Relaxed structures: Fm-3m CaF2(110) on Cmc21 Bi2GeO5(100)

3 cells of CaF2(110) on 2 of Bi2GeO5(100), with [001] along [001]; the film is strained by −1.3% and −4.7% in the plane and +3.1% along its normal. The learned potential PET-MAD placed the film on the substrate, for up to three pairs of terminations. DFT then relaxed up to 6 Å on each side of the interface, with the rest of the substrate held and the rest of the film rigid, and the same atoms of each slab alone.

The interface (24 Bi, 30 Ca, 60 F, 12 Ge and 60 O atoms), relaxed in r2SCAN+rVV10:
186
Lattice="5.356 0 0 0 10.9673 0 0 0 56" pbc="T T F"
O 4.488 0.635 6.555
O 1.809 4.865 6.553
O 4.488 6.119 6.555
O 1.809 10.349 6.553
Bi 2.648 1.027 7.447
Bi 5.326 4.469 7.442
Bi 2.648 6.511 7.447
Bi 5.326 9.953 7.442
O 0.733 0.476 8.934
O 3.412 5.014 8.932
O 0.733 5.96 8.934
O 3.412 10.497 8.932
O 3.947 2.351 9.766
O 1.27 3.139 9.764
O 3.947 7.835 9.766
O 1.27 8.623 9.764
Ge 0.226 1.696 10.053
Ge 2.904 3.795 10.051
Ge 0.226 7.18 10.053
Ge 2.904 9.279 10.051
O 0.362 1.156 11.7
O 3.04 4.335 11.698
O 0.362 6.64 11.7
O 3.04 9.819 11.698
Bi 2.695 1.226 12.698
Bi 0.017 4.258 12.698
Bi 2.695 6.71 12.698
Bi 0.017 9.741 12.698
O 4.139 0.052 13.968
O 1.461 2.69 13.997
O 4.139 2.794 13.997
O 1.461 5.431 13.968
O 4.139 5.536 13.968
O 1.461 8.173 13.997
O 4.139 8.278 13.997
O 1.461 10.915 13.968
Bi 0.017 1.516 15.267
Bi 2.695 3.968 15.267
Bi 0.017 6.999 15.267
Bi 2.695 9.451 15.267
O 3.13 1.806 16.381
O 0.452 3.678 16.381
O 3.13 7.29 16.381
O 0.452 9.161 16.381
O 1.132 0.492 17.901
Ge 2.844 1.027 17.901
Ge 0.166 4.457 17.901
O 3.81 4.992 17.901
O 1.132 5.975 17.901
Ge 2.844 6.511 17.901
Ge 0.166 9.94 17.901
O 3.81 10.476 17.901
O 3.13 1.806 19.421
O 0.452 3.678 19.421
O 3.13 7.29 19.421
O 0.452 9.161 19.421
Bi 0.017 1.516 20.534
Bi 2.695 3.968 20.534
Bi 0.017 6.999 20.534
Bi 2.695 9.451 20.534
O 4.139 0.052 21.833
O 1.461 2.69 21.804
O 4.139 2.794 21.804
O 1.461 5.431 21.833
O 4.139 5.536 21.833
O 1.461 8.173 21.804
O 4.139 8.278 21.804
O 1.461 10.915 21.833
Bi 2.695 1.226 23.103
Bi 0.017 4.258 23.103
Bi 2.695 6.71 23.103
Bi 0.017 9.741 23.103
O 0.418 6.528 24.047
O 2.978 9.946 24.065
O 0.344 1.048 24.157
O 3.142 4.452 24.316
Ge 0.179 7.175 25.626
O 3.871 7.796 25.654
Ge 2.844 9.298 25.656
Ge 0.223 1.602 25.811
Ge 2.901 3.704 25.869
O 1.21 8.612 25.877
O 1.245 3.071 25.989
O 3.922 2.247 26.071
O 0.502 6.077 26.923
O 0.645 0.429 27.008
O 3.36 10.22 27
O 3.164 4.718 27.282
Bi 2.634 6.737 27.878
Bi 2.536 0.842 28.348
Bi 5.234 9.545 28.722
Bi 0.019 4.89 28.91
O 4.24 6.549 29.269
O 4.281 0.211 29.448
O 1.754 10.155 29.367
O 1.636 6.006 29.542
F 2.059 1.559 30.722
F 4.64 8.798 30.946
F 4.737 4.628 31.169
Ca 3.204 6.693 31.379
Ca 3.118 10.461 31.407
F 2.006 8.503 31.676
Ca 3.259 3.026 31.791
F 4.501 1.247 31.9
F 2.074 4.84 31.876
F 4.562 6.714 33.241
Ca 0.577 8.553 33.402
F 1.859 10.529 33.408
Ca 0.591 4.911 33.534
F 4.455 10.23 33.546
F 1.865 2.886 33.574
F 1.909 6.737 33.627
Ca 0.39 1.194 33.675
F 4.512 3.176 33.667
F 4.498 1.216 35.547
F 1.807 4.859 35.516
F 4.555 4.953 35.514
Ca 3.167 6.732 35.508
F 4.56 8.486 35.492
F 1.784 8.589 35.477
Ca 3.172 10.336 35.488
F 1.785 1.2 35.574
Ca 3.164 3.065 35.56
Ca 0.491 1.227 37.493
F 1.865 3.054 37.493
F 4.473 3.054 37.493
Ca 0.491 4.883 37.493
F 1.865 6.71 37.493
F 4.473 6.71 37.493
Ca 0.491 8.538 37.493
F 1.865 10.366 37.493
F 4.473 10.366 37.493
F 1.795 1.226 39.471
F 4.543 1.226 39.471
Ca 3.169 3.055 39.471
F 1.795 4.882 39.471
F 4.543 4.882 39.471
Ca 3.169 6.71 39.471
F 1.795 8.538 39.471
F 4.543 8.538 39.471
Ca 3.169 10.366 39.471
Ca 0.491 1.227 41.45
F 1.865 3.054 41.449
F 4.473 3.054 41.449
Ca 0.491 4.883 41.45
F 1.865 6.71 41.449
F 4.473 6.71 41.449
Ca 0.491 8.538 41.45
F 1.865 10.366 41.449
F 4.473 10.366 41.449
F 1.795 1.226 43.427
F 4.543 1.226 43.427
Ca 3.169 3.055 43.428
F 1.795 4.882 43.427
F 4.543 4.882 43.427
Ca 3.169 6.71 43.428
F 1.795 8.538 43.427
F 4.543 8.538 43.427
Ca 3.169 10.366 43.428
Ca 0.492 1.226 45.384
F 1.869 3.053 45.413
F 4.471 3.053 45.414
Ca 0.492 4.881 45.384
F 1.869 6.709 45.413
F 4.471 6.709 45.414
Ca 0.492 8.537 45.384
F 1.869 10.365 45.413
F 4.471 10.365 45.414
F 1.799 1.225 47.359
F 4.537 1.224 47.361
F 1.799 4.881 47.359
F 4.537 4.88 47.361
F 1.799 8.536 47.359
F 4.537 8.536 47.361
Ca 3.168 3.053 47.463
Ca 3.168 6.708 47.463
Ca 3.168 10.364 47.463
Ca 0.491 1.224 49.197
Ca 0.491 4.88 49.197
Ca 0.491 8.536 49.197
F 1.804 3.052 49.389
F 4.536 3.051 49.394
F 1.804 6.708 49.389
F 4.536 6.707 49.394
F 1.804 10.364 49.389
F 4.536 10.363 49.394

The strained slab of Fm-3m CaF2(110) alone (30 Ca and 60 F atoms), relaxed in r2SCAN+rVV10:
90
Lattice="5.356 0 0 0 10.9673 0 0 0 32" pbc="T T F"
F 1.88 1.221 7.09
F 4.511 1.221 7.092
F 1.879 4.877 7.09
F 4.511 4.877 7.091
F 1.879 8.532 7.09
F 4.511 8.532 7.091
Ca 3.195 3.049 7.269
Ca 3.195 6.704 7.269
Ca 3.195 10.36 7.269
Ca 0.516 1.221 9.01
Ca 0.517 4.877 9.01
Ca 0.517 8.533 9.01
F 1.883 3.049 9.109
F 4.505 3.049 9.11
F 1.884 6.705 9.109
F 4.506 6.705 9.11
F 1.883 10.361 9.109
F 4.505 10.36 9.11
F 1.819 1.222 11.052
F 4.571 1.222 11.051
Ca 3.195 3.05 11.084
F 1.819 4.878 11.051
F 4.57 4.878 11.052
Ca 3.195 6.706 11.084
F 1.819 8.534 11.051
F 4.57 8.534 11.052
Ca 3.194 10.362 11.084
Ca 0.516 1.224 13.033
F 1.89 3.051 13.033
F 4.498 3.051 13.033
Ca 0.516 4.879 13.033
F 1.89 6.707 13.033
F 4.498 6.707 13.033
Ca 0.516 8.535 13.033
F 1.89 10.363 13.033
F 4.498 10.362 13.033
F 1.82 1.223 15.011
F 4.568 1.223 15.011
Ca 3.194 3.052 15.011
F 1.82 4.879 15.011
F 4.568 4.879 15.011
Ca 3.194 6.707 15.011
F 1.82 8.535 15.011
F 4.568 8.535 15.011
Ca 3.194 10.363 15.011
Ca 0.516 1.224 16.989
F 1.89 3.051 16.989
F 4.498 3.051 16.989
Ca 0.516 4.879 16.989
F 1.89 6.707 16.989
F 4.498 6.707 16.989
Ca 0.516 8.535 16.989
F 1.89 10.363 16.989
F 4.498 10.362 16.989
F 1.82 1.223 18.967
F 4.568 1.223 18.967
Ca 3.194 3.052 18.967
F 1.82 4.879 18.967
F 4.568 4.879 18.967
Ca 3.194 6.707 18.967
F 1.82 8.535 18.967
F 4.568 8.535 18.967
Ca 3.194 10.363 18.967
Ca 0.517 1.222 20.924
Ca 0.517 4.878 20.924
Ca 0.517 8.534 20.924
F 1.894 3.05 20.953
F 4.496 3.05 20.954
F 1.894 6.706 20.953
F 4.496 6.706 20.954
F 1.894 10.361 20.953
F 4.496 10.362 20.954
F 1.824 1.222 22.899
F 4.562 1.221 22.901
F 1.824 4.877 22.899
F 4.562 4.877 22.901
F 1.824 8.533 22.899
F 4.562 8.533 22.901
Ca 3.193 3.049 23.003
Ca 3.193 6.705 23.003
Ca 3.193 10.361 23.003
Ca 0.517 1.221 24.737
Ca 0.517 4.877 24.737
Ca 0.517 8.532 24.737
F 1.829 3.049 24.929
F 4.561 3.048 24.934
F 1.829 6.705 24.929
F 4.561 6.704 24.934
F 1.829 10.36 24.929
F 4.561 10.36 24.934
